Relaxed structures from a DFT study of these cases:
- (cyclopentadienyl)trimethoxohafnium adsorbed on amorphous HfO2 with 6.7 OH per nm²
- the reaction O-H* + HfCp(OMe)3 → O-Hf(C5H5)(OMe)2* + MeOH (HfCp(OMe)3 = (cyclopentadienyl)trimethoxohafnium) on amorphous HfO2 with 6.7 OH per nm²
- the reaction O-H* + HfCp(OMe)3 → O-Hf(OMe)3* + CpH (HfCp(OMe)3 = (cyclopentadienyl)trimethoxohafnium) on amorphous HfO2 with 6.7 OH per nm²
- the reaction HfCp(OMe)3 → Hf(C5H5)(OMe)2* + OMe* (HfCp(OMe)3 = (cyclopentadienyl)trimethoxohafnium) on amorphous HfO2 with 6.7 OH per nm²

They can include metastable forms and reference structures, such as a clean host or a free molecule. Learned potentials proposed many of the starting structures, and made any amorphous part.

A slab (C7H24Hf29O65), relaxed in r2SCAN+rVV10 with the first 49 atoms held:
125
Lattice="11.0452 0 0 -0.3012 10.8186 0 0 0 35" pbc="T T F"
H 3.936 6.808 6
O 4.146 7.474 6.655
H 0.503 1.544 7.021
H 2.618 3.776 7.006
O 1.034 0.885 7.479
O 1.971 3.436 7.627
H 6.892 8.544 7.691
O 1.544 9.102 7.87
O 9.528 8.735 8.066
Hf 3.057 7.979 8.209
H 4.377 10.627 8.22
O 2.018 6.307 8.3
O 4.565 9.685 8.312
O 6.901 8.256 8.61
Hf -0.088 9.996 8.558
O 10.165 4.413 8.75
Hf 2.333 1.742 8.914
O 4.261 1.958 8.916
Hf 1.026 4.792 8.981
H 6.879 6.044 8.958
O 9.872 0.572 9.287
O 6.962 5.309 9.578
O 7.57 2.533 9.751
Hf 8.725 8.243 9.782
O 1.72 0.124 9.932
Hf 5.617 9.168 10.042
O 1.548 3.061 10.13
Hf 8.717 4.309 10.109
O 3.958 7.954 10.117
Hf 5.618 2.347 10.356
O 9.403 6.454 10.39
O 10.53 9.066 10.431
O 5.564 0.263 10.567
Hf 8.797 1.012 10.78
O 7.66 9.826 10.836
O 0.983 5.385 10.872
O 5.046 4.194 10.951
O 6.887 7.56 10.973
O 9.74 2.813 11.216
Hf 6.206 5.764 11.69
O 1.466 8.172 11.661
Hf 0.732 10.249 11.7
Hf -0.152 6.857 11.828
Hf 0.517 3.438 11.92
O 7.726 4.499 11.956
O 4.279 2.08 12.061
O 6.846 1.814 12.203
Hf 3.387 7.977 12.179
O 5.192 9.052 12.168
O 9.926 0.162 12.283
O 0.958 1.465 12.336
O 4.168 6.116 12.323
Hf 5.175 0.31 12.646
O 10.294 5.035 12.59
O 2.789 10.172 12.556
Hf 4.017 4.008 12.752
O 9.419 8.094 12.792
Hf 7.388 8.687 12.754
O 2.09 3.807 13.151
O 6.783 6.863 13.482
O 6.686 10.443 13.505
Hf 7.469 3.137 13.611
O 5.761 4.287 13.598
O 0.447 9.902 13.729
O 0.415 6.851 13.908
Hf 10.761 1.06 13.993
O -0.078 3.156 14.225
O 8.856 1.764 14.309
O 3.029 8.093 14.251
O 4.422 0.141 14.53
Hf 10.229 5.153 14.573
Hf 10.166 8.607 14.743
Hf 2.253 10.082 14.749
O 8.268 4.74 14.801
H 5.703 5.044 14.807
O 7.958 8.748 14.847
O 3.177 5.134 14.942
O 6.504 1.901 14.995
O 1.552 1.211 15.073
Hf 7.885 0.147 15.171
Hf 1.849 3.286 15.154
O 3.891 2.836 15.37
Hf 7.46 6.715 15.433
Hf 1.941 6.79 15.378
O 9.625 10.518 15.409
O 9.501 6.851 15.609
O 0.746 5.042 15.827
O 5.761 5.465 15.755
O 1.003 8.593 15.865
Hf 5.028 1.201 16.134
Hf 4.184 4.557 16.648
H 6.28 9.017 16.748
O 3.081 10.664 16.702
O 6.258 10.728 16.659
O 6.418 8.031 16.866
O 3.037 6.364 17.149
H 7.684 3.902 17.234
O 2.33 3.62 17.263
H 2.441 10.753 17.413
O 7.608 5.947 17.52
O 5.097 2.78 17.574
H 1.672 4.259 17.562
H 9.231 4.684 17.623
C 8.155 4.687 17.834
H 3.426 7 17.795
H 5.667 2.95 18.327
O 5.157 5.3 18.587
Hf 6.253 7.102 18.64
H 8.014 4.457 18.898
O 4.395 7.834 18.902
H 8.591 9.225 18.868
H 4.1 9.878 18.988
H 4.418 5.401 19.201
H 2.658 8.88 19.232
C 3.732 8.95 19.437
H 9.269 6.727 19.539
C 8.068 8.593 19.571
C 8.426 7.275 19.928
H 6.333 9.852 20.167
C 6.874 8.922 20.256
H 3.869 9.006 20.524
C 7.452 6.782 20.83
C 6.495 7.806 21.039
H 7.442 5.801 21.284
H 5.616 7.737 21.663

A slab (C3H22Hf29O66), relaxed in r2SCAN+rVV10 with the first 49 atoms held:
120
Lattice="11.0452 0 0 -0.3012 10.8186 0 0 0 35" pbc="T T F"
H 3.936 6.808 6
O 4.146 7.474 6.655
H 0.503 1.544 7.021
H 2.618 3.776 7.006
O 1.034 0.885 7.479
O 1.971 3.436 7.627
H 6.892 8.544 7.691
O 1.544 9.102 7.87
O 9.528 8.735 8.066
Hf 3.057 7.979 8.209
H 4.377 10.627 8.22
O 2.018 6.307 8.3
O 4.565 9.685 8.312
O 6.901 8.256 8.61
Hf -0.088 9.996 8.558
O 10.165 4.413 8.75
Hf 2.333 1.742 8.914
O 4.261 1.958 8.916
Hf 1.026 4.792 8.981
H 6.879 6.044 8.958
O 9.872 0.572 9.287
O 6.962 5.309 9.578
O 7.57 2.533 9.751
Hf 8.725 8.243 9.782
O 1.72 0.124 9.932
Hf 5.617 9.168 10.042
O 1.548 3.061 10.13
Hf 8.717 4.309 10.109
O 3.958 7.954 10.117
Hf 5.618 2.347 10.356
O 9.403 6.454 10.39
O 10.53 9.066 10.431
O 5.564 0.263 10.567
Hf 8.797 1.012 10.78
O 7.66 9.826 10.836
O 0.983 5.385 10.872
O 5.046 4.194 10.951
O 6.887 7.56 10.973
O 9.74 2.813 11.216
Hf 6.206 5.764 11.69
O 1.466 8.172 11.661
Hf 0.732 10.249 11.7
Hf -0.152 6.857 11.828
Hf 0.517 3.438 11.92
O 7.726 4.499 11.956
O 4.279 2.08 12.061
O 6.846 1.814 12.203
Hf 3.387 7.977 12.179
O 5.192 9.052 12.168
O 9.957 0.18 12.263
O 0.994 1.488 12.348
O 4.172 6.124 12.345
Hf 5.172 0.305 12.648
O 10.28 5.043 12.58
O 2.784 10.183 12.572
Hf 4.036 3.968 12.808
O 9.404 8.111 12.792
Hf 7.384 8.692 12.753
O 2.07 3.994 13.162
O 6.755 6.878 13.454
O 6.706 10.456 13.498
Hf 7.483 3.14 13.582
O 5.802 4.292 13.587
O 0.437 9.916 13.729
O 0.391 6.872 13.905
Hf 10.77 1.066 13.99
O -0.076 3.155 14.188
O 8.845 1.736 14.31
O 3.07 8.116 14.286
O 4.481 0.051 14.554
Hf 10.224 5.157 14.56
Hf 10.136 8.609 14.747
O 8.273 4.726 14.796
Hf 2.239 10.097 14.767
O 3.855 2.814 14.95
O 7.938 8.759 14.879
O 6.494 1.885 14.961
H 5.796 4.793 14.972
O 1.535 1.235 15.082
Hf 1.864 3.323 15.117
O 3.257 5.274 15.11
Hf 7.887 0.149 15.171
H 4.805 8.029 15.33
Hf 7.4 6.654 15.38
Hf 1.898 6.798 15.369
O 9.606 10.53 15.403
O 9.464 6.835 15.571
O 0.745 5.023 15.8
O 0.992 8.639 15.846
O 5.917 5.206 15.894
Hf 4.869 1.438 15.983
O 5.513 7.913 15.99
O 3.084 10.817 16.684
O 6.602 0.228 16.826
Hf 4.174 4.856 16.917
O 2.446 3.55 17.191
O 2.727 6.499 17.253
H 2.779 0.124 17.419
O 5.014 2.937 17.516
O 7.412 7.026 17.466
H 1.732 4.057 17.597
H 6.285 10.416 17.58
H 5.828 3.018 18.021
H 9.247 6.271 18.034
H 2.818 7.16 17.97
Hf 5.44 7.749 18.004
H 7.848 5.197 18.335
C 8.198 6.235 18.342
O 5.033 5.874 18.382
H 8.528 9.068 18.608
O 3.743 8.483 18.705
O 6.481 9.194 18.919
H 2.137 9.683 19.158
C 7.798 9.494 19.308
H 7.942 10.579 19.336
H 8.118 6.612 19.367
C 3.147 9.451 19.518
H 3.741 10.372 19.532
H 8.009 9.104 20.309
H 3.056 9.088 20.547

A slab (C3H22Hf29O66), relaxed in r2SCAN+rVV10 with the first 49 atoms held:
120
Lattice="11.0452 0 0 -0.3012 10.8186 0 0 0 35" pbc="T T F"
H 3.936 6.808 6
O 4.146 7.474 6.655
H 0.503 1.544 7.021
H 2.618 3.776 7.006
O 1.034 0.885 7.479
O 1.971 3.436 7.627
H 6.892 8.544 7.691
O 1.544 9.102 7.87
O 9.528 8.735 8.066
Hf 3.057 7.979 8.209
H 4.377 10.627 8.22
O 2.018 6.307 8.3
O 4.565 9.685 8.312
O 6.901 8.256 8.61
Hf -0.088 9.996 8.558
O 10.165 4.413 8.75
Hf 2.333 1.742 8.914
O 4.261 1.958 8.916
Hf 1.026 4.792 8.981
H 6.879 6.044 8.958
O 9.872 0.572 9.287
O 6.962 5.309 9.578
O 7.57 2.533 9.751
Hf 8.725 8.243 9.782
O 1.72 0.124 9.932
Hf 5.617 9.168 10.042
O 1.548 3.061 10.13
Hf 8.717 4.309 10.109
O 3.958 7.954 10.117
Hf 5.618 2.347 10.356
O 9.403 6.454 10.39
O 10.53 9.066 10.431
O 5.564 0.263 10.567
Hf 8.797 1.012 10.78
O 7.66 9.826 10.836
O 0.983 5.385 10.872
O 5.046 4.194 10.951
O 6.887 7.56 10.973
O 9.74 2.813 11.216
Hf 6.206 5.764 11.69
O 1.466 8.172 11.661
Hf 0.732 10.249 11.7
Hf -0.152 6.857 11.828
Hf 0.517 3.438 11.92
O 7.726 4.499 11.956
O 4.279 2.08 12.061
O 6.846 1.814 12.203
Hf 3.387 7.977 12.179
O 5.192 9.052 12.168
O 9.959 0.167 12.262
O 0.983 1.477 12.336
O 4.172 6.116 12.328
Hf 5.165 0.303 12.634
O 10.286 5.035 12.584
O 2.797 10.174 12.555
Hf 4.018 4.005 12.757
O 9.406 8.104 12.789
Hf 7.383 8.673 12.76
O 2.083 3.866 13.153
O 6.761 6.861 13.481
O 6.698 10.447 13.496
Hf 7.473 3.14 13.609
O 5.764 4.246 13.595
O 0.452 9.909 13.724
O 0.408 6.863 13.893
Hf 10.789 1.067 13.984
O -0.075 3.155 14.223
O 8.858 1.739 14.258
O 3.055 8.108 14.261
O 4.442 0.148 14.528
Hf 10.217 5.156 14.566
Hf 10.164 8.607 14.74
O 8.266 4.72 14.817
Hf 2.251 10.09 14.753
H 5.732 4.922 14.883
O 7.941 8.753 14.88
O 3.177 5.176 15.002
Hf 7.913 0.15 15.138
O 1.573 1.222 15.065
O 6.559 1.879 15.085
Hf 1.851 3.331 15.156
O 3.886 2.85 15.3
Hf 7.43 6.695 15.449
Hf 1.932 6.789 15.364
O 9.626 10.529 15.386
O 9.485 6.847 15.558
O 0.728 5.054 15.822
O 5.817 5.337 15.811
O 0.993 8.617 15.845
Hf 4.929 1.332 16.088
H 5.083 8.018 16.17
O 5.946 7.917 16.594
O 3.141 10.646 16.689
O 6.253 10.742 16.724
Hf 4.168 4.636 16.81
H 6.063 9.8 16.902
O 2.993 6.495 17.142
O 2.32 3.593 17.248
H 2.598 10.612 17.48
O 5.019 2.771 17.615
H 1.647 4.173 17.624
O 7.692 6.492 17.583
H 8.576 4.631 17.792
H 9.674 6.025 17.931
H 3.18 7.105 17.885
C 8.676 5.654 18.174
H 5.488 2.95 18.433
O 5.026 5.336 18.483
Hf 5.879 7.044 18.574
O 4.283 8.203 18.871
H 4.256 10.238 19.236
H 8.549 5.636 19.259
C 3.836 9.298 19.618
H 2.743 9.372 19.574
O 6.782 7.307 20.249
H 4.123 9.203 20.672
H 8.66 7.504 21.064
C 7.603 7.522 21.353
H 7.393 8.495 21.808
H 7.44 6.748 22.11

A slab (C8H28Hf29O66), relaxed in r2SCAN+rVV10 with the first 49 atoms held:
131
Lattice="11.0452 0 0 -0.3012 10.8186 0 0 0 35" pbc="T T F"
H 3.936 6.808 6
O 4.146 7.474 6.655
H 0.503 1.544 7.021
H 2.618 3.776 7.006
O 1.034 0.885 7.479
O 1.971 3.436 7.627
H 6.892 8.544 7.691
O 1.544 9.102 7.87
O 9.528 8.735 8.066
Hf 3.057 7.979 8.209
H 4.377 10.627 8.22
O 2.018 6.307 8.3
O 4.565 9.685 8.312
O 6.901 8.256 8.61
Hf -0.088 9.996 8.558
O 10.165 4.413 8.75
Hf 2.333 1.742 8.914
O 4.261 1.958 8.916
Hf 1.026 4.792 8.981
H 6.879 6.044 8.958
O 9.872 0.572 9.287
O 6.962 5.309 9.578
O 7.57 2.533 9.751
Hf 8.725 8.243 9.782
O 1.72 0.124 9.932
Hf 5.617 9.168 10.042
O 1.548 3.061 10.13
Hf 8.717 4.309 10.109
O 3.958 7.954 10.117
Hf 5.618 2.347 10.356
O 9.403 6.454 10.39
O 10.53 9.066 10.431
O 5.564 0.263 10.567
Hf 8.797 1.012 10.78
O 7.66 9.826 10.836
O 0.983 5.385 10.872
O 5.046 4.194 10.951
O 6.887 7.56 10.973
O 9.74 2.813 11.216
Hf 6.206 5.764 11.69
O 1.466 8.172 11.661
Hf 0.732 10.249 11.7
Hf -0.152 6.857 11.828
Hf 0.517 3.438 11.92
O 7.726 4.499 11.956
O 4.279 2.08 12.061
O 6.846 1.814 12.203
Hf 3.387 7.977 12.179
O 5.192 9.052 12.168
O 9.951 0.157 12.252
O 0.969 1.474 12.332
O 4.184 6.112 12.341
O 2.81 10.171 12.535
O 10.3 5.031 12.594
Hf 5.141 0.297 12.653
Hf 7.389 8.72 12.738
Hf 4.008 4.004 12.756
O 9.41 8.092 12.791
O 2.083 3.808 13.175
O 6.766 6.876 13.452
O 6.662 10.433 13.529
Hf 7.461 3.088 13.641
O 5.741 4.169 13.656
O 0.464 9.902 13.712
O 0.406 6.857 13.892
Hf 10.775 1.065 13.976
O 8.84 1.7 14.262
O -0.088 3.156 14.266
O 3.077 8.146 14.259
O 4.355 0.335 14.51
Hf 10.246 5.139 14.577
Hf 10.193 8.584 14.742
O 8.274 4.718 14.787
Hf 2.245 10.163 14.752
H 5.775 4.96 14.851
O 3.208 5.162 14.942
O 7.946 8.717 14.858
O 1.551 1.233 15.067
Hf 7.928 0.096 15.223
Hf 1.878 3.33 15.204
O 6.61 1.776 15.277
Hf 7.469 6.696 15.33
Hf 1.961 6.818 15.338
O 9.663 10.493 15.33
O 3.855 2.822 15.465
O 9.49 6.821 15.632
H 5.246 9.479 15.605
O 5.847 5.473 15.742
O 0.771 5.079 15.823
O 0.984 8.589 15.838
O 5.759 10.046 16.194
Hf 4.928 1.298 16.273
Hf 4.214 4.738 16.742
O 3.006 10.67 16.698
O 3.059 6.583 17.093
O 6.672 7.591 17.108
H 8.991 1.759 17.216
O 2.372 3.735 17.307
H 3.284 9.973 17.314
O 7.739 10.743 17.359
O 5.255 3.063 17.468
H 3.563 7.329 17.494
H 6.195 6.862 17.595
H 1.698 4.332 17.65
H 9.958 0.468 17.946
C 8.949 0.883 17.878
H 5.827 3.219 18.221
Hf 6.222 9.423 18.197
O 5.5 0.504 18.317
O 4.295 8.659 18.313
O 5.18 5.583 18.378
H 8.619 1.235 18.858
H 4.661 6.213 18.885
H 2.355 8.315 18.919
H 3.991 1.615 19.211
H 8.241 7.196 19.293
C 3.294 8.715 19.314
H 9.124 9.709 19.448
C 4.946 1.141 19.456
H 3.105 9.743 19.637
C 7.716 8.023 19.746
H 5.617 1.916 19.845
C 8.175 9.353 19.816
H 3.574 8.123 20.195
H 4.773 0.427 20.262
C 6.431 7.971 20.324
H 5.822 7.086 20.412
C 7.166 10.132 20.432
H 7.509 0.372 20.637
C 6.094 9.271 20.754
H 5.18 9.551 21.252
